Relaxed surfaces of TlScSe2 (R-3m)

Miller indices refer to the conventional cell with roughly a = 4.0 Å, c = 23.1 Å. A slab's termination, or an adsorbate's site, needn't be the most stable one. Unless it was free, the lattice is the bulk crystal's, which may come from another functional.

A (0001) slab (6 Sc, 12 Se and 6 Tl atoms), relaxed in r2SCAN+rVV10 with the first 10 atoms held:
24
Lattice="3.9307 0 0 0 6.8082 0 0 0 37.8946" pbc="T T F"
Tl 0 2.269 15.115
Tl 1.965 5.674 15.115
Se 1.965 1.135 17.446
Se 0 4.539 17.446
Sc 0 0 18.947
Sc 1.965 3.404 18.947
Se 0 2.269 20.449
Se 1.965 5.674 20.449
Tl 1.965 1.135 22.78
Tl 0 4.539 22.78
Tl 0 0.058 7.829
Se 0 2.284 9.786
Se 1.965 5.665 9.764
Sc 1.965 1.146 11.261
Sc 0 4.523 11.298
Se 1.965 3.414 12.785
Se 0 6.796 12.779
Se 0 0.012 25.116
Se 1.965 3.394 25.109
Sc 0 2.285 26.597
Sc 1.965 5.662 26.634
Se 1.965 1.143 28.13
Se 0 4.524 28.109
Tl 0 6.751 30.066
